Relaxed crystal structures

KC3O4N3 (C2/m), relaxed in r2SCAN:
{"group": "C2/m", "cell": {"a": 11.702, "b": 9.651, "c": 5.29, "beta": 111.91}, "sites": [["K", "4i", 0.1658, 0, 0.3724], ["C", "4g", 0, 0.4261, 0], ["C", "8j", 0.081, 0.3892, 0.8655], ["O", "8j", 0.0529, 0.1552, 0.8111], ["O", "8j", 0.1922, 0.2515, 0.6906], ["N", "4i", 0.3709, 0, 0.2092], ["N", "8j", 0.1105, 0.2583, 0.7869]]}

Ga3O3N (Imm2), relaxed in r2SCAN:
{"group": "Imm2", "cell": {"a": 5.865, "b": 5.923, "c": 8.304}, "sites": [["Ga", "2a", 0, 0, 0.125], ["Ga", "2b", 0, 0.5, 0.8535], ["Ga", "4d", 0, 0.2515, 0.4779], ["Ga", "4c", 0.2649, 0, 0.7324], ["N", "4d", 0, 0.2669, 0.2465], ["O", "4c", 0.2617, 0, 0.9845], ["O", "4d", 0, 0.2317, 0.723], ["O", "4c", 0.2383, 0, 0.4893]]}

TaON (P21/c), no spin, relaxed in r2SCAN:
{"group": "P2_1/c", "cell": {"a": 5.531, "b": 5.518, "c": 5.766, "beta": 117.49}, "sites": [["Ta", "4e", 0.2644, 0.1154, 0.2633], ["N", "4e", 0.4467, 0.1264, 0.659], ["O", "4e", -0.0334, 0.6333, 0.655]]}

KC3O4N3 (P21/m), relaxed in r2SCAN:
{"group": "P2_1/m", "cell": {"a": 4.437, "b": 10.03, "c": 7.037, "beta": 90.25}, "sites": [["K", "2e", 0.2431, 0.25, 0.3], ["C", "2e", 0.747, 0.25, 0.628], ["C", "4f", 0.2507, 0.6204, 0.1113], ["O", "4f", 0.249, 0.5841, 0.9479], ["O", "4f", 0.2518, 0.545, 0.2697], ["N", "2e", 0.7481, 0.25, 0.8219], ["N", "4f", 0.2533, 0.6278, 0.4447]]}
